Relaxed structures from a DFT study of interstitial Ti in InAl7N8 (Cm)

They can include metastable forms and reference structures, such as a clean host or a free molecule. Learned potentials proposed many of the starting structures, and made any amorphous part.

A periodic cell (Al28In4N32Ti, charge +4), relaxed in r2SCAN:
65
Lattice="-5.0701 6.3149 5.4776 5.0701 6.3149 -5.4776 -5.1002 6.3149 -5.4806" pbc="T T T"
Al -0.019 11.047 -8.251
N -0.723 9.476 -7.542
Al -2.592 9.492 -7.425
Al -2.499 12.632 -7.355
N -0.583 12.633 -7.328
Al -2.817 15.846 -7.142
Al -4.877 9.507 -5.643
In -0.152 9.6 -5.606
N -3.008 9.503 -5.518
N -2.991 12.65 -5.517
Al -0.078 12.693 -5.481
N 2.079 9.426 -5.383
N -3.244 15.797 -5.38
Al 1.535 7.727 -4.648
Al -2.473 7.893 -4.578
Al -2.507 11.107 -4.558
N -0.451 7.775 -4.532
N -5.448 8.07 -4.479
N -5.845 10.838 -4.509
N -0.628 11.22 -4.477
Al -2.576 14.215 -4.512
N -5.779 14.292 -4.498
N -5.779 17.307 -4.496
Al -0.009 4.756 -2.782
N 1.895 4.787 -2.771
N -3.035 7.919 -2.754
N 1.922 7.956 -2.795
N -3.183 11.03 -2.781
Al -5.097 14.222 -2.771
N -3.181 4.713 -2.68
Al -4.881 7.803 -2.658
Al -0.099 7.908 -2.659
Al -5.054 11.088 -2.747
Al -0.037 11.093 -2.731
N -3.196 14.224 -2.705
N -5.869 9.429 -2.062
N -0.689 6.303 -1.98
N -0.729 12.648 -1.975
N -0.558 3.167 -1.851
Al -2.558 6.302 -1.854
N -5.717 12.616 -1.916
Al -2.618 12.628 -1.859
Al -7.612 12.665 -1.886
Al -2.478 3.134 -1.834
Al -2.474 9.509 -1.844
N -0.555 9.507 -1.815
N -3.201 6.403 -0.054
Al -5.276 12.486 -0.099
N -3.305 12.512 -0.088
In 0.008 6.307 -0.021
In -5.071 9.46 -0.03
N -2.976 9.486 -0.044
N -7.99 12.636 -0.021
Al -0.084 9.484 0.067
Al -2.751 4.924 0.881
Al -2.549 7.93 0.915
Al -2.558 11.067 0.901
N -5.779 7.812 0.973
Al -7.652 11.043 0.986
N -5.797 11.107 0.981
Ti -1.598 2.869 1.637
N -3.171 4.741 2.73
Al -5.102 7.882 2.705
N -3.194 7.891 2.713
In -5.034 6.297 5.418

A periodic cell (Al28In4N32Ti, atomic moments summing to 1.6 μB), relaxed in r2SCAN:
65
Lattice="-5.0701 6.3149 5.4776 5.0701 6.3149 -5.4776 -5.1002 6.3149 -5.4806" pbc="T T T"
Al 0.209 11.212 -8.246
N 0.249 9.478 -7.627
Al 2.096 9.479 -7.324
Al -2.509 12.608 -7.32
N -0.582 12.626 -7.28
Al -2.629 15.794 -7.306
Al -3.431 9.479 -6.933
In -0.832 9.479 -5.853
In -5.078 6.339 -5.483
N -2.979 6.351 -5.483
N 1.878 6.387 -5.49
N 2.377 9.478 -5.5
In -5.078 12.618 -5.483
N -2.978 12.606 -5.483
Al -0.06 6.396 -5.447
Al -0.06 12.562 -5.447
Al -5.089 15.793 -5.439
N -3.149 15.794 -5.436
N -3.535 9.479 -5.083
Al -2.481 14.182 -4.579
N -0.72 7.851 -4.473
Al 2.466 7.922 -4.511
N -0.72 11.107 -4.473
N -5.84 7.896 -4.369
Al -2.642 7.903 -4.43
N -5.84 11.062 -4.369
Al -2.642 11.054 -4.43
N -5.778 14.322 -4.421
N -5.778 17.265 -4.421
Ti -6.765 15.794 -3.064
N 1.854 4.802 -2.759
N -2.991 4.865 -2.796
Al -4.862 14.06 -2.768
N -2.991 14.093 -2.796
Al -0.068 4.805 -2.749
Al -5.112 7.923 -2.681
Al -0.014 7.934 -2.75
N 1.882 7.889 -2.691
Al -5.111 11.034 -2.681
Al -0.014 11.024 -2.75
N -3.198 7.924 -2.611
N -3.198 11.032 -2.611
N -0.678 6.375 -1.949
N -5.811 9.479 -1.93
N -0.678 12.583 -1.949
N -0.268 3.164 -1.783
Al -2.535 6.357 -1.81
Al -2.489 9.478 -1.768
N -0.583 9.479 -1.778
N -5.653 12.646 -1.802
Al -2.536 12.6 -1.81
Al -7.58 12.664 -1.842
N -3.192 6.256 -0.012
In -5.036 9.479 0.003
N -2.914 9.479 0.103
Al -0.468 3.164 0.161
Al -2.613 7.756 0.899
Al -7.551 11.091 0.898
Al -2.612 11.201 0.899
Al -2.604 4.72 0.966
N -5.695 7.764 0.964
N -5.694 11.193 0.965
Al -5.139 7.838 2.728
N -3.216 7.841 2.719
N -3.188 4.755 2.786

A periodic cell (Al56In8N64Ti, charge +4), relaxed in r2SCAN:
129
Lattice="-10.1702 -6.3149 -0.003 10.1702 -6.3149 0.003 0.0301 -6.3149 10.9582" pbc="T T T"
N -2.925 -9.472 0.004
Al -0.006 -9.472 0.023
N 1.954 -9.473 0.016
N -3.116 -6.314 0.019
Al 5.119 -6.333 0.001
N 7.055 -6.317 0.022
N 2.087 -3.157 0.111
Al 2.581 -11.018 0.943
Al 2.58 -7.926 0.943
Al -7.427 -7.727 0.899
Al 2.744 -4.902 0.901
Al -2.509 -11.037 0.955
N -0.63 -10.958 1.01
N -0.631 -7.987 1.01
Al -2.509 -7.907 0.955
N -5.63 -7.763 1.002
N 4.482 -7.787 1.003
Al 7.554 -7.822 1.011
N 4.541 -4.864 1.004
N -5.688 -4.842 1.001
Al -2.614 -4.809 1.008
N -0.621 -4.562 1.06
N -0.621 -1.754 1.059
Ti 0.959 -3.155 1.575
Al 0.007 -10.997 2.75
N 1.922 -11.038 2.747
N -8.354 -7.986 2.663
Al 0.007 -7.949 2.75
N 1.921 -7.905 2.747
N 1.818 -4.647 2.667
Al -5.047 -11.064 2.759
N -3.161 -11.054 2.76
Al 5.064 -11.075 2.769
Al -5.049 -7.879 2.76
N -3.162 -7.89 2.761
Al 5.063 -7.868 2.769
N 7.012 -7.858 2.797
N -3.16 -4.77 2.794
Al -0.228 -14.079 2.902
Al -0.224 -4.869 2.902
N -0.697 -9.473 3.523
N -5.82 -6.341 3.501
N 4.35 -6.287 3.502
N -0.688 -3.159 3.502
N -5.649 -9.472 3.647
Al -2.539 -12.571 3.696
Al 2.482 -12.588 3.672
N -0.613 -12.535 3.719
Al -7.506 -9.472 3.736
Al -2.576 -9.472 3.66
Al 2.601 -9.47 3.661
N 4.527 -9.472 3.664
Al 7.53 -9.472 3.689
Al -2.539 -6.373 3.696
N -0.614 -6.412 3.72
Al 2.478 -6.348 3.667
In 0.005 -15.788 5.522
N -2.986 -12.635 5.493
N 1.926 -12.636 5.491
In 5.078 -12.627 5.481
N -8.063 -9.472 5.48
Al -5.079 -9.472 5.523
N -3.143 -9.472 5.499
In 0.013 -9.473 5.481
N 2.125 -9.473 5.479
Al 5.07 -9.472 5.528
N 7.031 -9.472 5.515
N -2.985 -6.31 5.493
N 1.926 -6.309 5.489
In 5.077 -6.318 5.48
Al -0.015 -12.608 5.559
Al -0.015 -6.338 5.56
Al -2.537 -14.203 6.443
Al 2.554 -14.207 6.435
Al -7.617 -11.053 6.432
Al -2.537 -11.062 6.413
Al 7.634 -11.055 6.447
Al 2.558 -11.041 6.433
Al -2.537 -7.883 6.413
Al 2.557 -7.902 6.432
N -0.654 -14.085 6.496
N -0.662 -11.155 6.496
N -5.751 -10.934 6.47
N 4.431 -10.937 6.496
N -5.751 -8.01 6.47
N 4.43 -8.007 6.495
N -0.662 -7.791 6.497
N -0.654 -4.859 6.497
N -3.157 -14.231 8.248
Al 0.01 -14.19 8.241
N 1.926 -14.191 8.233
Al 5.064 -14.207 8.207
N -8.245 -11.069 8.23
Al -5.107 -11.053 8.205
N -3.204 -11.068 8.206
Al -0.003 -11.074 8.219
Al 10.18 -11.07 8.244
Al 5.104 -11.033 8.229
N -3.204 -7.876 8.206
Al -0.003 -7.872 8.219
Al 5.104 -7.912 8.228
N 1.91 -11.06 8.257
N 7.015 -11.029 8.252
N 1.909 -7.885 8.257
Al -2.606 -9.473 8.936
N -0.686 -12.616 9.017
N -5.754 -9.472 8.985
N -0.675 -9.473 9.029
N 4.401 -9.472 9.005
N -0.685 -6.329 9.018
Al -2.454 -15.787 9.126
N -0.537 -15.787 9.141
Al 2.51 -15.788 9.117
Al -7.549 -12.621 9.099
N -5.635 -12.636 9.137
Al -2.573 -12.638 9.11
Al 2.621 -12.639 9.103
N 4.535 -12.624 9.14
Al 7.598 -12.622 9.114
Al 2.535 -9.472 9.082
Al -0.91 -9.474 10.814
In -4.986 -15.786 10.923
N 2.176 -12.669 10.944
In -10.099 -12.636 10.943
N -7.995 -12.591 10.941
In 0.071 -12.626 10.946
In -5.033 -9.472 10.923
N -2.809 -9.473 10.939
Al -5.022 -12.61 10.956

A periodic cell (Al56In8N64Ti, charge +2, atomic moments summing to 1.6 μB), relaxed in r2SCAN:
129
Lattice="-10.1702 -6.3149 -0.003 10.1702 -6.3149 0.003 0.0301 -6.3149 10.9582" pbc="T T T"
N -2.955 -9.472 0.006
Al -0.017 -9.472 0.032
N 1.943 -9.472 0.025
Al -5.076 -6.303 0.011
N -3.145 -6.325 0.013
Al 5.095 -6.326 0.013
N 7.025 -6.305 0.016
N 2.237 -3.158 0.07
Al -7.467 -7.801 0.9
Al 2.703 -4.83 0.903
Al -2.529 -11.035 0.955
N -0.645 -10.951 1.012
Al 2.568 -11.031 0.954
N -0.645 -7.994 1.012
Al -2.529 -7.909 0.955
Al 2.568 -7.913 0.954
N 4.468 -7.79 1.01
Al 7.55 -7.805 1.012
N -5.641 -7.749 1.02
N 4.529 -4.881 1.023
N -5.702 -4.839 1.008
Al -2.62 -4.825 1.009
N -0.72 -4.642 1.061
N -0.72 -1.674 1.061
Ti 0.86 -3.158 1.58
N -8.302 -7.914 2.729
N 1.869 -4.717 2.732
Al -5.063 -11.07 2.766
N -3.165 -11.059 2.769
Al 5.058 -11.072 2.777
Al 0 -11.001 2.754
N 1.915 -11.033 2.759
Al -5.063 -7.874 2.766
N -3.165 -7.886 2.769
Al 0 -7.945 2.753
N 1.915 -7.912 2.759
Al 5.058 -7.873 2.777
N 6.985 -7.861 2.801
N -3.186 -4.768 2.798
Al -0.141 -14.06 2.87
Al -0.141 -4.885 2.87
N -0.704 -9.473 3.53
N -5.807 -6.327 3.519
N 4.363 -6.302 3.522
N -0.677 -3.158 3.478
Al -2.533 -12.587 3.691
Al 2.484 -12.619 3.658
N -0.614 -12.539 3.726
Al -7.537 -9.473 3.703
N -5.65 -9.472 3.658
Al -2.585 -9.472 3.662
Al 2.591 -9.472 3.666
N 4.512 -9.472 3.671
Al 7.556 -9.472 3.669
Al -2.532 -6.358 3.691
N -0.613 -6.406 3.726
Al 2.484 -6.327 3.658
In 0.012 -15.787 5.489
N -2.98 -12.633 5.497
N 1.932 -12.626 5.503
In 5.082 -12.627 5.486
N -8.055 -9.472 5.486
Al -5.095 -9.472 5.52
N -3.148 -9.472 5.506
In 0.014 -9.472 5.486
N 2.123 -9.472 5.489
Al 5.073 -9.472 5.524
N 7.037 -9.472 5.507
N -2.979 -6.311 5.497
N 1.932 -6.318 5.504
In 5.082 -6.318 5.486
Al -0.009 -12.607 5.558
Al -0.009 -6.338 5.558
Al -2.528 -14.206 6.439
Al 2.548 -14.206 6.436
Al -7.623 -11.053 6.433
Al -2.537 -11.06 6.42
Al 7.642 -11.054 6.442
Al 2.558 -11.04 6.445
Al -2.537 -7.884 6.421
Al 2.558 -7.904 6.445
N -0.648 -14.092 6.493
N -0.662 -11.155 6.505
N -5.752 -10.935 6.479
N 4.435 -10.935 6.497
N -5.752 -8.009 6.479
N 4.435 -8.009 6.498
N -0.662 -7.79 6.506
N -0.648 -4.852 6.493
N -3.152 -14.227 8.242
Al 0.006 -14.191 8.241
N 1.922 -14.189 8.242
Al 5.058 -14.207 8.217
N -8.248 -11.07 8.239
Al -5.112 -11.052 8.214
N -3.208 -11.065 8.213
Al 0 -11.067 8.233
Al 10.176 -11.068 8.243
Al 5.107 -11.031 8.23
N 7.018 -11.033 8.245
N -3.208 -7.88 8.213
Al 0 -7.878 8.233
Al 5.107 -7.913 8.23
N 1.911 -11.054 8.259
N 1.911 -7.891 8.26
N -0.69 -12.621 9.013
N -5.762 -9.472 8.996
Al -2.603 -9.473 8.966
N -0.684 -9.473 9.046
N 4.428 -9.472 8.986
N -0.69 -6.324 9.013
Al -2.472 -15.787 9.134
N -0.55 -15.787 9.145
Al 2.503 -15.787 9.128
Al -7.561 -12.632 9.116
N -5.644 -12.636 9.138
Al -2.578 -12.637 9.118
Al 2.609 -12.627 9.118
N 4.527 -12.622 9.141
Al 7.593 -12.623 9.121
Al 2.548 -9.472 9.147
In -10.105 -12.639 10.949
In -5.033 -9.472 10.936
N -2.828 -9.473 10.941
Al -0.888 -9.473 10.858
In 5.125 -9.473 10.946
N 2.172 -12.659 10.956
N -7.998 -12.601 10.954
In 0.066 -12.621 10.952

A periodic cell (Al56In8N64Ti, atomic moments summing to 1.6 μB), relaxed in r2SCAN:
129
Lattice="-10.1702 -6.3149 -0.003 10.1702 -6.3149 0.003 0.0301 -6.3149 10.9582" pbc="T T T"
In -0.009 -12.625 0.044
N -3.122 -9.473 0.009
Al -0.092 -9.472 0.009
N 1.899 -9.472 0.037
In 5.087 -9.473 0.009
N -8.069 -6.326 0.022
N -3.189 -6.315 0.024
In -0.009 -6.321 0.044
N 2.101 -6.304 0.025
N 6.981 -6.316 0.027
N -2.949 -3.158 0.025
Al -5.131 -6.336 0.05
Al 5.04 -6.294 0.053
Al -0.248 -3.158 0.239
N 1.625 -3.157 0.37
Al -2.617 -10.997 0.919
Al -2.617 -7.947 0.919
Al 2.527 -11.046 0.96
N -0.71 -10.927 1.015
N -0.71 -8.017 1.015
Al -7.671 -7.882 1.022
Al 2.527 -7.899 0.96
Al 7.556 -7.858 0.993
N -5.793 -7.801 1.006
N 4.411 -7.783 1.024
N -5.759 -4.846 1.022
Al -2.614 -4.772 0.99
N 4.376 -4.828 1.009
Al 2.499 -4.747 1.025
N -0.767 -4.691 1.094
N -0.767 -1.624 1.094
Al -0.043 -11.023 2.746
Al -5.112 -7.903 2.724
Al -0.042 -7.921 2.747
Al 5.058 -4.726 2.727
N -3.205 -11.063 2.757
Al 5.045 -11.073 2.772
N 1.886 -11.028 2.78
N -8.299 -7.9 2.819
N -3.205 -7.881 2.757
N 1.886 -7.917 2.779
Al 5.045 -7.872 2.772
N 6.948 -7.874 2.797
Al 10.131 -7.898 2.799
N -3.223 -4.755 2.794
Al -0.039 -4.732 2.796
N 1.872 -4.73 2.822
N -0.729 -9.472 3.534
N -5.816 -6.328 3.518
N 4.354 -6.301 3.52
N -0.73 -3.158 3.542
Al -2.516 -12.608 3.636
Al 2.471 -12.633 3.649
Al -2.624 -9.472 3.642
Al -2.516 -6.337 3.635
Al 2.472 -6.311 3.649
N -0.597 -12.61 3.672
Al -7.592 -9.472 3.674
N -5.678 -9.472 3.672
Al 2.579 -9.472 3.671
N 4.495 -9.472 3.696
Al 7.553 -9.472 3.666
N -0.597 -6.334 3.672
N 1.919 -12.673 5.485
In -5.064 -12.611 5.454
N -2.957 -12.61 5.463
Al -0.026 -12.629 5.499
In -10.124 -9.472 5.477
N -8.02 -9.472 5.506
Al -5.109 -9.472 5.514
N -3.157 -9.472 5.502
In 0.009 -9.473 5.474
N 2.144 -9.472 5.546
Al 5.111 -9.472 5.531
N 7.042 -9.472 5.531
In -5.064 -6.334 5.454
N -2.957 -6.335 5.463
Al -0.026 -6.315 5.5
N 1.919 -6.271 5.485
Al -2.453 -14.17 6.399
Al 2.49 -11.162 6.376
Al 7.718 -11.09 6.401
Al -2.536 -11.043 6.432
Al -2.535 -7.901 6.432
Al 2.489 -7.783 6.377
Al 2.556 -14.224 6.467
N -0.595 -14.089 6.476
N -0.656 -11.161 6.49
Al -7.614 -11.034 6.464
N 4.408 -10.961 6.527
N -5.724 -10.941 6.509
N -5.725 -8.004 6.509
N 4.407 -7.984 6.527
N -0.656 -7.783 6.49
N -0.595 -4.855 6.476
Ti 3.507 -9.472 7.909
Al -4.814 -14.038 8.19
N -2.967 -14.026 8.163
Al 5.356 -11.222 8.192
N 7.203 -11.234 8.165
Al -0.006 -11.104 8.218
N 1.887 -11.065 8.225
N 1.887 -7.88 8.225
Al -0.006 -7.841 8.218
Al -0.034 -14.206 8.26
N 1.914 -14.18 8.264
N -8.256 -11.079 8.261
Al 10.135 -11.054 8.263
Al -5.065 -11.007 8.253
N -3.133 -10.991 8.257
N -3.134 -7.954 8.256
Al -5.065 -7.939 8.253
N 5.435 -9.473 8.696
N -0.646 -12.606 9.042
N -5.791 -9.473 9.017
N -0.646 -6.34 9.043
Al -2.778 -15.787 9.094
N -0.624 -15.787 9.137
Al 2.479 -15.787 9.149
Al -7.552 -12.653 9.146
N 4.552 -12.657 9.149
N -5.618 -12.603 9.146
Al 2.619 -12.606 9.149
Al 7.66 -12.702 9.164
Al -2.51 -12.558 9.161
Al -2.454 -9.472 9.155
N -0.429 -9.472 9.214
Al 1.858 -9.473 9.518
In 4.678 -9.472 10.664

A periodic cell (Al56In8N64Ti, charge -1, atomic moments summing to 2.1 μB), relaxed in r2SCAN:
129
Lattice="-10.1702 -6.3149 -0.003 10.1702 -6.3149 0.003 0.0301 -6.3149 10.9582" pbc="T T T"
Al -0.015 -9.488 0.025
N 1.962 -9.479 0.027
Al 4.979 -6.278 0.042
N 6.942 -6.295 0.003
N -3.055 -3.191 0.033
In 5.035 -3.208 0.002
In -0.421 -6.056 0.181
Al -3.271 -5.117 0.799
Al -2.519 -11.081 0.932
Al 2.628 -11.02 0.948
Al -2.562 -7.963 0.909
Al -7.583 -7.872 0.944
Al 2.466 -7.833 0.937
Al 7.49 -7.819 0.933
N -0.618 -11.025 0.965
N -0.666 -8.042 0.999
N 4.376 -7.756 1.036
N -5.53 -4.872 0.985
N 4.323 -4.859 1.034
Al 2.306 -4.708 0.96
N -5.745 -7.841 1.068
N 0.383 -4.299 1.118
N -0.835 -1.786 1.078
Ti -1.541 -3.771 1.523
N -3.178 -11.079 2.742
Al 0.015 -11.068 2.716
N 1.952 -11.052 2.74
N -3.144 -7.872 2.747
Al 0.003 -7.942 2.733
Al 5.039 -4.765 2.744
Al 5.049 -11.07 2.816
N -8.273 -7.936 2.753
Al -5.053 -7.881 2.76
N 1.918 -7.923 2.779
Al 5.053 -7.885 2.766
N 6.954 -7.876 2.786
N -3.231 -4.753 2.797
Al -0.016 -1.627 2.763
Al 0.263 -4.778 2.912
N 2.112 -4.75 2.969
N -0.689 -9.515 3.504
N -5.799 -6.332 3.521
N -0.729 -3.218 3.539
Al -2.495 -12.626 3.647
Al -2.585 -9.485 3.634
Al -2.418 -6.304 3.602
N 4.431 -6.344 3.557
Al 2.488 -12.657 3.65
N -0.563 -12.649 3.659
Al -7.501 -9.461 3.696
N -5.596 -9.456 3.685
Al 2.581 -9.48 3.652
N 4.496 -9.481 3.669
Al 7.509 -9.463 3.731
N -0.498 -6.358 3.694
Al 2.568 -6.366 3.714
In -5.026 -12.636 5.493
N -2.92 -12.635 5.485
Al -0.007 -12.639 5.52
N 1.941 -12.641 5.495
In -10.119 -9.481 5.495
N -8.014 -9.451 5.509
Al -5.057 -9.467 5.517
N -3.11 -9.482 5.504
In 0.02 -9.486 5.475
N 2.133 -9.493 5.477
Al 5.062 -9.493 5.521
N 7.014 -9.489 5.534
In -5.027 -6.331 5.459
N -2.918 -6.334 5.454
Al 0.024 -6.347 5.542
N 1.97 -6.336 5.539
Al -2.495 -14.222 6.42
Al -2.499 -11.059 6.444
Al 2.559 -11.072 6.427
Al 7.664 -11.083 6.429
Al -7.591 -11.049 6.424
Al -2.503 -7.903 6.439
Al 2.574 -7.912 6.421
Al 2.572 -14.198 6.456
N -0.626 -14.108 6.499
N -0.627 -11.175 6.504
N 4.439 -10.969 6.474
N -5.714 -10.932 6.468
N -5.714 -8.001 6.487
N 4.446 -8.024 6.462
N -0.632 -7.802 6.509
N -0.632 -4.863 6.482
N -3.145 -14.269 8.18
N 1.908 -14.189 8.241
Al 5.086 -14.222 8.233
N -8.269 -11.059 8.217
N 1.931 -11.066 8.227
Al 5.1 -11.07 8.216
N 7.007 -11.067 8.218
Al 10.161 -11.067 8.237
Al -5.079 -11.04 8.207
N -3.169 -11.046 8.245
N 1.932 -7.883 8.197
Al 5.127 -7.932 8.186
Al -0.004 -14.176 8.278
Al 0.012 -11.086 8.262
N -3.164 -7.937 8.251
Al 0.018 -7.874 8.259
N 4.478 -9.487 8.946
N -5.69 -12.651 9.002
N -0.722 -12.629 9.03
N -5.803 -9.483 8.957
Al 2.61 -9.46 9.039
N -0.718 -6.299 8.987
Al -2.494 -15.816 9.121
N -0.564 -15.795 9.139
Al 2.478 -15.785 9.114
Al -2.614 -12.686 9.086
Al -7.576 -12.629 9.054
N 4.49 -12.64 9.143
Al 7.579 -12.641 9.127
N -0.545 -9.48 9.142
Al 2.533 -12.628 9.187
Al -2.461 -9.504 9.171
N -3.449 -12.956 10.78
N 2.242 -9.355 10.842
Al 0.352 -9.223 10.847
N -2.958 -15.862 10.944
In 5.023 -15.703 10.909
Al -5.348 -12.77 10.869
N -7.781 -12.563 10.931
In 0.137 -6.438 10.93
N 1.997 -12.644 10.956

A periodic cell (Al56In8N64Ti, charge +1, atomic moments summing to 2.2 μB), relaxed in r2SCAN:
129
Lattice="-10.1702 -6.3149 -0.003 10.1702 -6.3149 0.003 0.0301 -6.3149 10.9582" pbc="T T T"
N -2.987 -9.472 0.012
Al -0.029 -9.472 0.041
N 1.934 -9.472 0.032
N -8.028 -6.289 0.005
Al -5.084 -6.301 0.02
N -3.159 -6.323 0.016
In 0.034 -6.285 0.014
N 2.143 -6.34 0.007
Al 5.087 -6.328 0.023
N 7.012 -6.307 0.019
N 2.407 -3.157 0.048
In 0.033 -0.03 0.014
Al -7.467 -7.823 0.915
Al 2.704 -4.806 0.918
Al -2.547 -11.034 0.957
N -0.658 -10.951 1.015
Al 2.56 -11.035 0.96
N -0.658 -7.993 1.015
Al -2.547 -7.91 0.957
Al 2.56 -7.909 0.96
N 4.459 -7.797 1.018
Al 7.539 -7.807 1.021
N -5.631 -7.728 1.043
N 4.539 -4.901 1.046
N -5.712 -4.832 1.015
Al -2.632 -4.823 1.019
N -0.769 -4.669 1.089
N -0.769 -1.646 1.088
Ti 0.824 -3.158 1.536
N -8.291 -7.896 2.749
Al -5.065 -11.075 2.779
N -3.165 -11.061 2.782
Al 5.048 -11.07 2.786
Al -0.01 -11.006 2.757
N 1.908 -11.032 2.767
Al -5.065 -7.869 2.779
N -3.165 -7.884 2.781
Al -0.01 -7.94 2.757
N 1.908 -7.913 2.766
Al 5.049 -7.875 2.786
N 6.964 -7.864 2.813
N -3.207 -4.766 2.81
N 1.879 -4.735 2.753
Al -0.116 -14.069 2.871
Al -0.116 -4.877 2.871
N -0.707 -9.473 3.537
N -5.807 -6.321 3.535
N 4.364 -6.309 3.537
N -0.688 -3.158 3.488
Al -2.53 -12.596 3.694
Al 2.482 -12.624 3.662
N -0.614 -12.546 3.733
Al -7.552 -9.472 3.68
N -5.653 -9.472 3.665
Al -2.588 -9.473 3.668
Al 2.581 -9.472 3.671
N 4.499 -9.472 3.68
Al 7.556 -9.473 3.671
N -0.614 -6.399 3.733
Al -2.53 -6.349 3.693
Al 2.482 -6.322 3.662
In 0.013 -15.788 5.487
N -2.977 -12.634 5.504
N 1.931 -12.624 5.512
In 5.084 -12.628 5.493
N -8.053 -9.472 5.485
Al -5.104 -9.472 5.523
N -3.153 -9.473 5.514
In 0.011 -9.473 5.493
N 2.12 -9.472 5.497
Al 5.069 -9.472 5.529
N 7.033 -9.473 5.515
N -2.977 -6.312 5.504
N 1.931 -6.321 5.512
In 5.084 -6.317 5.493
Al -0.01 -12.609 5.561
Al -0.01 -6.336 5.561
Al -2.526 -14.206 6.445
Al 2.542 -14.208 6.438
Al -7.628 -11.051 6.435
Al -2.538 -11.06 6.429
Al 7.645 -11.053 6.447
Al -2.538 -7.885 6.429
N -0.646 -14.094 6.501
N -0.663 -11.158 6.51
Al 2.557 -11.041 6.451
N -5.756 -10.936 6.486
N 4.434 -10.938 6.5
N -5.756 -8.009 6.486
N 4.434 -8.007 6.5
Al 2.556 -7.903 6.452
N -0.663 -7.787 6.51
N -0.647 -4.851 6.5
N -3.148 -14.222 8.245
N 1.917 -14.19 8.248
Al 5.051 -14.207 8.225
N -8.253 -11.07 8.245
Al -5.119 -11.053 8.222
N -3.216 -11.066 8.218
Al -0.003 -11.063 8.241
Al 5.113 -11.034 8.231
N 7.023 -11.038 8.248
N -3.216 -7.88 8.218
Al -0.003 -7.882 8.241
Al 5.113 -7.91 8.232
Al 0 -14.19 8.252
N 1.909 -11.053 8.261
Al 10.17 -11.07 8.255
N 1.909 -7.892 8.261
N -0.69 -12.618 9.024
N -5.77 -9.472 9.002
Al -2.61 -9.473 8.979
N -0.708 -9.473 9.028
N 4.454 -9.472 8.961
N -0.691 -6.327 9.023
Al -2.489 -15.787 9.147
Al 2.495 -15.787 9.137
Al -7.569 -12.637 9.127
N -5.65 -12.637 9.142
Al -2.579 -12.633 9.129
Al 2.602 -12.622 9.13
N 4.52 -12.622 9.145
Al 7.591 -12.627 9.132
N -0.561 -15.787 9.152
Al 2.567 -9.472 9.151
In -5.032 -9.472 10.942
N -2.835 -9.473 10.943
Al -0.856 -9.473 10.863
In 5.062 -9.472 10.958
